Relaxed structures: amorphous Ge37As22Sb11Te30

A learned potential made each cell by melting and quenching, and DFT then relaxed it at 0 K.

A cell of the glass, with its volume free (As21Ge36Sb11Te29), relaxed in r2SCAN+rVV10:
97
Lattice="14.046 0 0 0 14.046 0 0 0 14.046" pbc="T T T"
Ge 8.949 2.199 0.036
Te 13.649 3.528 0.129
Ge 1.45 1.459 0.275
Ge 10.697 8.34 0.291
Ge 3.771 3.928 0.392
Te 4.518 13.943 0.409
Ge 9.347 5.945 0.57
As 6.215 3.568 0.68
Te 4.815 9.474 0.708
Sb 1.04 6.952 0.949
Sb 12.605 10.669 0.885
Ge 6.562 11.932 0.882
Ge 6.896 5.897 1.109
Te 8.876 13.698 1.345
Te 9.946 3.73 2.139
Te 8.492 9.864 2.334
Sb 12.45 7.038 2.38
Ge 12.545 2.824 2.529
Te 2.216 11.53 2.486
Te 12.913 13.809 2.468
Sb 2.298 3.168 2.551
Ge 6.356 2.703 2.986
As 2.503 7.69 3.034
Ge 5.201 12.467 3.121
As 5.959 6.457 3.33
As 12.643 9.506 3.29
Ge 8.066 0.881 3.461
As 4.179 1.783 3.763
Ge 1.019 9.523 3.788
Ge 7.851 7.876 4.028
Sb 1.33 13.683 4.075
Sb 13.345 5.031 4.203
Ge 1.979 5.627 4.305
Te 4.925 9.979 4.442
As 6.832 4.535 4.607
As 8.78 11.35 4.581
Ge 11.835 0.334 4.799
Te 9.892 6.478 4.772
As 7.11 13.11 4.818
As 9.812 1.763 5.012
Sb 4.357 3.888 5.446
As 11.813 12.069 5.612
Ge 7.297 9.681 5.664
Ge 0.165 12.238 6.107
As 1.071 9.943 6.214
As 1.359 2.291 6.292
Te 3.838 13.259 6.306
Ge 13.009 1.765 6.531
Ge 3.388 10.698 6.491
Sb 11.715 4.125 6.632
As 1.866 6.512 6.653
Ge 9.89 8.244 6.797
Sb 8.77 0.289 7.032
Te 4.433 6.897 7.095
Te 5.674 2.134 7.316
Te 12.461 8.371 7.532
Ge 1.646 4.313 7.77
As 10.921 12.755 7.766
Ge 2.207 0.609 7.91
Te 6.924 9.9 8.227
Ge 4.383 9.303 8.308
Sb 7.299 4.323 8.522
As 0.458 13.011 8.47
As 12.552 0.475 8.608
Te 9.666 2.665 8.885
Te 9.42 6.485 8.87
Te 13.372 4.658 9.029
Ge 10.973 10.125 8.972
Ge 3.907 1.73 9.392
As 3.325 4.15 9.581
Ge 5.911 0.079 9.687
Te 1.39 7.795 9.979
As 0.009 2.416 10.409
Te 4.276 12.18 10.456
Te 8.703 12.341 10.481
Ge 10.384 8.257 10.591
Ge 3.646 8.95 10.746
Ge 9.144 0.823 10.84
Te 12.55 11.01 10.975
Te 5.892 7.443 11.128
As 1.707 4.009 11.427
Sb 6.303 4.25 11.368
Ge 13.874 8.818 11.813
Ge 12.148 3.377 11.859
Te 6.815 1.34 11.951
Te 8.983 4.845 12.191
Te 12.116 6.95 12.335
Te 8.756 9.313 12.454
Te 11.08 0.998 12.636
As 3.095 2.336 12.645
Ge 10.276 11.597 12.597
Te 0.601 13.496 12.695
Ge 3.083 12.577 12.757
Ge 2.952 10.123 13.044
As 3.163 5.991 13.323
Ge 5.288 7.109 13.675
Ge 0.774 9.408 14.005

A cell of the glass, with its volume free (As23Ge38Sb11Te31), relaxed in r2SCAN+rVV10:
103
Lattice="14.3531 0 0 0 14.3531 0 0 0 14.3531" pbc="T T T"
Sb 9.461 11.053 0.008
As 14.06 5.85 0.225
Te 13.745 9.586 0.494
Te 3.398 8.433 0.59
Sb 8.195 13.557 0.595
Te 7.288 9.397 0.684
Ge 10.228 0.949 0.845
As 11.825 4.906 0.789
Ge 5.051 2.372 0.998
Te 13.698 2.294 1.156
Te 8.755 3.078 1.454
Ge 4.234 4.613 1.514
As 3.141 0.952 1.605
Ge 4.534 13.147 1.825
Te 12.921 12.587 1.95
Ge 0.881 7.502 1.991
As 6.094 5.963 2.441
Ge 6.791 1.782 2.636
Ge 12.011 0.676 2.7
Ge 4.839 8.05 2.788
Te 2.836 11.344 2.808
Ge 1.287 2.058 2.918
Te 2.017 4.652 2.887
Ge 6.87 13.611 2.993
Ge 11.273 4.984 3.341
Sb 6.374 10.197 3.312
Ge 0.671 12.786 3.545
Te 9.38 6.98 3.636
As 13.202 6.456 4.027
As 11.585 10.173 3.989
Ge 9.14 10.883 4.221
Ge 10.713 2.657 4.271
Te 9.662 13.546 4.331
Ge 14.313 0.694 4.702
Ge 6.709 2.921 4.794
Ge 6.086 5.276 4.777
Te 3.096 8.051 4.755
Ge 11.496 7.953 5.022
Te 0.406 10.814 5.379
Te 4.378 1.912 5.457
Te 5.108 12.444 5.619
Sb 3.546 5.387 5.691
As 14.274 5.138 5.824
As 7.931 6.444 5.921
As 12.27 11.465 5.948
Sb 6.427 8.663 6.019
As 8.788 2.799 6.08
Te 12.857 2.87 6.052
Ge 8.655 0.385 6.522
Te 8.759 10.093 6.782
Te 1.364 0.284 7.037
Sb 2.849 12.183 7.378
As 11.274 7.706 7.464
Ge 6.407 13.863 7.514
Te 10.991 0.074 7.77
Ge 13.45 6.439 7.801
As 12.267 9.908 7.95
Te 1.378 8.111 8.014
Sb 3.857 1.824 8.284
Ge 3.419 6.201 8.276
Ge 7.322 11.75 8.449
Te 10.822 4.375 8.505
Sb 6.811 4.799 8.567
Te 1.944 4.046 8.7
Te 5.499 9.953 9.076
Te 6.628 2.114 9.371
Sb 14.162 11.873 9.351
Ge 11.083 1.979 9.563
As 8.511 7.569 9.792
Ge 10.693 10.641 9.795
Te 3.963 13.357 9.856
As 14.181 5.905 10.143
Te 13.633 1.809 10.21
Ge 8.933 5.171 10.202
As 4.925 5.753 10.228
Ge 0.436 9.399 10.246
As 8.96 12.374 10.181
As 12.847 7.904 10.813
Ge 1.883 12.199 11.03
Ge 6.438 7.476 11.16
As 9.915 8.833 11.324
As 9.543 1.514 11.432
Te 12.37 11.738 11.529
Ge 13.338 4.02 11.594
As 2.309 9.86 11.733
Ge 8.361 10.692 11.892
Te 3.446 2.213 11.978
Sb 5.773 9.963 11.964
Te 2.178 6.159 12.077
Ge 8.767 3.769 12.33
Sb 6.532 14.009 12.642
Ge 5.979 2.407 12.938
Ge 11.233 3.613 12.954
As 11.414 1.141 13.057
Te 0.608 13.456 13.06
Ge 12.991 7.635 13.249
As 0.895 4.091 13.284
Te 6.561 5.946 13.325
Ge 2.883 0.273 13.607
As 4.429 12.718 13.688
Ge 4.032 6.108 13.928
Ge 1.685 10.912 14.014
Te 10.571 7.097 14.114

A cell of the glass, with its volume free (As21Ge36Sb11Te29), relaxed in r2SCAN+rVV10:
97
Lattice="14.0682 0 0 0 14.0682 0 0 0 14.0682" pbc="T T T"
Sb 7.181 4.877 0.043
Te 11.268 3.001 0.234
Ge 8.757 10.04 0.215
Te 6.941 2.034 0.421
Te 13.13 10.242 0.448
As 10.939 6.706 0.828
Sb 13.879 4.304 1.282
Ge 5.735 8.049 1.308
Ge 13.378 0.638 1.417
Ge 1.331 11.12 1.352
Te 7.502 12.018 1.377
Ge 9.449 4.854 1.695
Te 2.774 4.903 2.222
Ge 5.135 10.423 2.192
Ge 3.199 0.426 2.39
Sb 9.985 9.037 2.435
As 6.157 5.915 2.456
As 12.644 6.306 2.596
Ge 4.327 2.702 2.76
Ge 8.452 2.547 2.964
Te 2.55 9.319 3.002
Te 0.939 13.12 3.019
Te 10.456 0.85 3.094
As 0.158 2.412 3.082
As 4.991 13.041 3.28
Te 8.359 6.829 3.581
Ge 8.307 11.007 3.769
Ge 12.052 2.659 4.139
As 11.227 5.008 4.167
Sb 6.787 0.813 4.325
Te 6.165 9.628 4.54
Ge 2.037 5.394 4.718
Te 12.635 10.045 4.773
As 0.507 7.256 5.082
Ge 4.676 2.231 5.284
Te 4.411 6.432 5.347
Ge 2.902 10.34 5.439
As 8.432 12.904 5.431
Te 8.379 3.395 5.589
Ge 4.302 12.502 5.573
Ge 12.771 5.807 5.929
As 1.758 3.268 6.01
Sb 11.451 12.219 6.222
Ge 0.586 10.663 6.354
As 12.262 1.917 6.494
As 3.594 0.539 6.826
Te 0.162 13.214 6.761
Ge 5.07 4.246 6.887
As 3.747 8.479 6.996
Ge 13.683 3.84 7.055
As 11.062 7.108 7.133
Sb 8.792 9.31 7.148
Sb 6.523 11.985 7.058
Ge 10.167 2.873 7.409
Sb 1.465 7.236 7.685
As 5.756 0.416 7.986
Te 7.087 5.437 8.086
Te 2.964 3.847 8.364
As 10.637 10.769 8.377
Ge 12.184 8.844 8.489
As 0.452 9.533 8.545
Ge 12.216 13.939 8.802
Te 9.206 0.872 8.858
Sb 10.49 5.115 8.949
Ge 13.037 4.246 9.441
Te 3.536 10.972 9.382
Te 7.686 9.159 9.846
Ge 4.67 13.341 9.862
As 3.968 6.939 10.043
Te 2.522 0.648 10.255
Ge 8.336 11.869 10.303
Ge 5.054 9.129 10.479
Te 12.947 1.848 10.58
Ge 6.206 5.769 10.565
Te 13.176 12.141 10.72
Te 5.261 3.226 10.887
Te 11.982 8.273 11.113
Ge 10.048 1.807 11.313
Ge 13.229 5.816 11.429
Te 9.044 5.397 11.737
Ge 7.408 1.665 11.867
Te 6.352 13.093 11.891
Ge 1.119 13.282 11.941
Ge 0.225 9.613 12.065
Sb 10.154 11.183 12.242
Ge 3.463 6.32 12.383
Te 1.415 3.307 12.518
As 5.367 9.794 12.844
Ge 11.333 5.212 12.957
Te 0.916 6.944 13.037
Te 10.071 13.834 13.125
Ge 3.958 3.924 13.243
Sb 2.921 11.808 13.344
As 7.269 8.26 13.443
Ge 1.131 0.956 13.713
As 3.777 8.235 13.894
As 3.504 0.262 14.038

A cell of the glass, with its volume free (As23Ge38Sb11Te31), relaxed in r2SCAN+rVV10:
103
Lattice="14.4136 0 0 0 14.4136 0 0 0 14.4136" pbc="T T T"
As 7.795 8.32 0.096
As 13.021 12.61 0.213
As 0.016 2.96 0.36
Ge 1.24 0.781 0.651
Ge 11.863 3.084 0.775
As 5.959 2.257 0.858
Sb 1.473 9.034 0.909
Ge 7.168 4.397 0.995
Te 4.879 5.731 0.991
Ge 6.813 11.451 1.227
Sb 5.618 9.007 1.492
Te 3.142 11.212 1.818
Sb 9.56 11.569 1.86
Ge 7.655 0.845 2.02
As 14.174 13.789 2.098
Te 2.997 1.521 2.534
Sb 0.789 5.179 2.477
Te 13.7 9.948 2.655
Te 5.717 13.372 2.657
Te 11.232 1.208 2.939
Te 12.39 5.04 2.908
Te 9.947 8.863 2.929
Ge 0.979 11.893 3.058
Te 8.416 4.811 3.263
As 4.398 5.463 3.539
Ge 3.146 7.723 3.631
Ge 1.685 3.172 4.014
Ge 6.565 9.152 4.293
Ge 8.749 1.136 4.363
Ge 6.56 6.4 4.494
Te 9.165 12.779 4.495
Ge 12.206 2.957 4.617
Ge 13.126 13.857 4.562
Ge 6.679 11.807 4.736
Te 5.887 1.943 4.787
Te 0.882 6.862 4.869
As 14.298 1.83 5.004
Sb 3.638 0.013 5.404
Ge 10.744 9.083 5.472
Te 4.227 9.233 5.536
Te 1.165 12.559 5.577
Te 12.829 10.708 5.76
As 3.215 3.724 5.932
Te 11.877 6.99 6.57
Sb 9.731 5.1 6.695
Ge 7.222 3.08 6.791
Te 8.542 9.657 6.834
Ge 11.175 2.864 6.923
Te 5.834 13.062 6.945
Te 5.696 5.34 6.991
As 11.146 13.391 7.142
Sb 9.344 0.962 7.225
Ge 0.489 2.461 7.299
As 2.903 1.74 7.413
Sb 1.367 5.065 7.357
Te 0.866 8.899 8.184
Ge 9.866 11.548 8.295
Ge 13.477 10.732 8.357
Ge 12.889 2.14 8.713
Ge 6.286 10.858 8.686
As 0.163 12.967 8.801
Te 6.146 1.808 8.89
Ge 12.433 14.132 9.129
As 6.872 5.902 9.317
As 11.385 9.984 9.429
Sb 9.405 5.071 9.509
Ge 3.138 4.848 9.856
Te 3.961 7.375 9.872
Te 3.959 11.424 9.855
As 13.157 5.783 10.008
Te 8.105 12.496 9.968
Sb 9.26 2.251 10.211
Ge 5.577 3.979 10.296
Te 7.68 8.619 10.726
Ge 1.8 8.865 10.675
Ge 13.042 3.485 10.824
Ge 0.492 12.707 11.229
Te 2.395 1.392 11.291
As 11.419 13.784 11.391
Ge 0.414 6.899 11.513
Ge 11.743 11.324 11.453
Sb 11.334 6.949 11.595
As 14.024 10.47 11.712
As 7.418 3.251 11.909
As 5.732 14.077 12.041
As 11.161 2.809 12.249
Ge 0.572 2.988 12.354
Te 2.163 5.107 12.392
Ge 4.239 11.034 12.397
As 6.757 6.999 12.679
As 13.509 14.236 12.659
Ge 7.951 10.176 12.787
As 2.301 12.483 12.908
Ge 7.01 1.278 13.324
As 10.762 4.977 13.341
Ge 8.268 5.1 13.271
Te 3.955 8.639 13.348
Ge 6.327 12.052 13.279
Te 10.467 10.17 13.436
Ge 3.505 0.258 13.474
Te 13.42 7.35 13.694
Ge 0.455 11.096 13.921
Te 9.176 0.143 14.286

A cell of the glass, with its volume free (As21Ge36Sb11Te29), relaxed in r2SCAN+rVV10:
97
Lattice="14.1301 0 0 0 14.1301 0 0 0 14.1301" pbc="T T T"
Ge 4.292 1.268 0.173
As 1.793 1.482 0.168
Te 2.748 4.808 0.152
Ge 6.073 10.14 0.313
Te 10.819 1.629 0.393
Te 13.337 12.769 0.641
Sb 13.801 6.759 0.651
Ge 2.175 9.652 0.707
Te 7.063 4.103 0.813
As 2.971 12.005 0.898
Ge 13.945 10.174 1.29
Ge 9.086 6.805 1.445
As 10.481 4.854 2.103
Ge 5.099 6.892 2.099
Te 9.174 12.648 2.134
Te 10.657 8.741 2.427
Te 5.18 0.576 2.511
As 1.533 1.242 2.646
Ge 3.726 4.816 2.607
Ge 10.011 0.92 2.784
As 13.719 2.806 2.915
Ge 12.179 6.561 2.859
Sb 5.578 10.933 2.854
Sb 3.528 8.848 3.022
Ge 7.353 7.327 3.104
Ge 3.589 2.43 3.446
As 8.238 2.276 3.826
Ge 0.07 9.893 3.836
As 7.653 9.647 3.91
Sb 12.415 0.692 4.032
Te 1.806 5.807 4.19
As 9.757 4.161 4.353
As 1.931 11.518 4.375
Te 12.094 11.269 4.756
Ge 0.363 3.745 5.045
Ge 8.076 5.865 4.983
Sb 13.231 7.456 5.379
Ge 4.646 7.567 5.361
As 1.031 13.561 5.486
As 4.829 14.011 5.746
Te 5.755 5.063 5.776
Ge 9.12 1.156 5.869
Sb 10.527 8.621 5.968
Te 8.618 12.771 5.975
Sb 3.853 2.331 6.147
Te 6.333 9.503 6.189
As 11.494 1.75 6.316
Te 12.579 4.912 6.423
As 2.744 10.663 6.562
As 1.155 2.135 6.748
Ge 13.456 12.246 6.762
Te 9.077 6.561 7.291
Ge 2.998 7.797 7.293
Sb 2.921 13.178 7.397
Ge 6.54 13.676 7.652
Te 7.549 2.229 7.759
Ge 0.513 8.162 7.783
Ge 12.049 13.986 7.81
Ge 0.732 10.607 8.034
Te 3.119 5.221 8.122
Te 10.736 10.21 8.312
Sb 0.582 4.036 8.713
As 4.658 7.825 9.096
Te 5.085 10.388 9.54
Te 13.863 0.76 9.568
Ge 10.528 0.038 9.745
Ge 9.311 2.183 9.768
Te 10.58 4.453 9.952
Te 8.608 12.479 10.19
Te 0.404 7.201 10.252
Te 4.578 0.491 10.359
Te 1.288 11.779 10.436
Te 10.517 8.474 10.505
Ge 3.086 6.531 10.688
Sb 4.64 3.34 10.764
Ge 7.888 9.481 10.908
Te 1.868 3.236 11.199
Ge 3.31 10.333 11.414
Sb 13.184 9.612 11.52
As 12.133 0.469 11.568
As 7.71 2.119 11.599
Te 7.028 6.964 11.965
Ge 7.91 13.904 12.312
Ge 10.408 5.044 12.521
Ge 11.843 12.248 12.492
Ge 5.436 13.858 12.706
As 3.001 8.306 12.817
Te 12.917 4.672 13.119
Ge 9.49 7.325 13.143
As 4.514 11.649 13.191
Ge 8.982 3.212 13.366
Ge 4.893 3.477 13.488
Te 8.452 10.386 13.47
As 1.461 13.278 13.519
Ge 5.272 7.854 13.836
Ge 9.821 13.29 13.793
As 12.341 8.882 14.014

A cell of the glass, with its volume free (As23Ge38Sb11Te31), relaxed in r2SCAN+rVV10:
103
Lattice="14.413 0 0 0 14.413 0 0 0 14.413" pbc="T T T"
As 8.394 7.287 0.12
Sb 7.414 9.807 0.093
Ge 12.081 6.805 0.271
Ge 11.825 4.374 0.473
Ge 1.507 12.465 0.527
As 5.697 6.022 0.6
Sb 11.138 0.212 0.886
Sb 7.228 3.831 1.086
Te 3.512 4.715 1.485
As 10.991 11.994 1.503
Te 0.308 10.305 1.643
Sb 5.066 0.71 1.724
Te 2.162 0.257 1.903
Sb 5.501 8.884 2.02
Te 8.727 0.581 2.423
Ge 9.224 7.377 2.417
As 11.75 7.954 2.406
Sb 13.213 1.084 2.8
As 5.219 3.191 2.786
Te 0.614 5.768 2.818
Te 4.265 11.248 2.863
Ge 11.323 4.353 2.964
Ge 12.845 11.57 3.071
As 9.045 5.157 3.465
Sb 9.155 11.428 3.517
As 7.532 8.6 3.806
As 12.629 6.222 3.941
Ge 6.066 6.504 4.157
As 11.283 2.256 4.3
As 11.385 10.021 4.369
Ge 1.698 13.48 4.528
As 13.517 13.453 4.476
As 9.603 13.846 4.626
Te 5.12 14.278 4.763
Ge 1.851 6.825 4.928
Te 1.556 1.72 5.056
As 4.105 7.896 5.188
Ge 3.577 10.43 5.339
Te 0.421 8.941 5.599
Ge 4.156 2.309 5.712
As 9.618 6.205 5.697
Te 7.782 2.648 5.887
Ge 7.538 14.402 5.919
As 12.318 3.291 6.334
Te 6.156 10.763 6.27
Te 7.122 6.193 6.623
Te 1.675 4.918 6.662
Ge 12.032 10.193 6.733
Ge 10.01 4.045 6.833
As 12.985 7.948 7.172
As 4.247 7.856 7.67
Ge 4.913 12.912 7.689
Te 1.073 13.076 7.804
Te 9.684 10.341 7.919
Ge 1.015 1.454 8.041
Ge 6.692 8.707 8.092
Ge 13.03 12.033 8.112
Sb 10.732 13.462 8.096
Ge 2.545 9.685 8.215
As 7.395 13.457 8.213
Te 3.944 1.42 8.342
Te 12.43 1.489 8.253
Ge 3.587 5.538 8.366
Ge 7.007 3.046 8.458
Te 9.051 4.575 9.265
Ge 13.859 8.607 9.395
Ge 3.973 11.365 9.493
Ge 4.847 3.667 9.585
As 7.253 0.948 9.726
Te 13.984 4.884 9.986
Ge 2.04 6.145 10.22
As 1.671 8.584 10.306
Ge 10.716 9.994 10.322
As 13.06 10.751 10.252
Te 6.374 10.775 10.418
Ge 10.86 3.1 10.846
As 11.012 13.594 10.766
Te 6.201 6.883 10.929
Ge 0.672 13.449 10.872
Ge 9.395 1.016 10.994
Te 1.397 1.632 10.968
Ge 12.908 7.068 11.04
Sb 10.285 7.454 11.069
As 3.136 12.879 11.262
Ge 13.451 2.681 11.71
Sb 9.489 11.703 11.974
Ge 5.647 13.929 11.998
Ge 5.913 9.079 12.372
Te 2.586 5.148 12.57
Ge 5.2 5.22 12.693
Sb 6.66 2.949 12.761
Te 9.872 4.1 13.188
Te 3.419 8.943 13.214
Te 8.272 0.309 13.268
Te 4.275 1.54 13.277
Te 14.19 7.435 13.332
Ge 13.784 10.537 13.304
Ge 3.196 11.539 13.31
Ge 10.436 8.194 13.595
Te 13.904 13.428 13.552
Ge 11.248 10.608 13.762
Te 14.087 3.243 14.243
Te 5.495 12.345 14.215
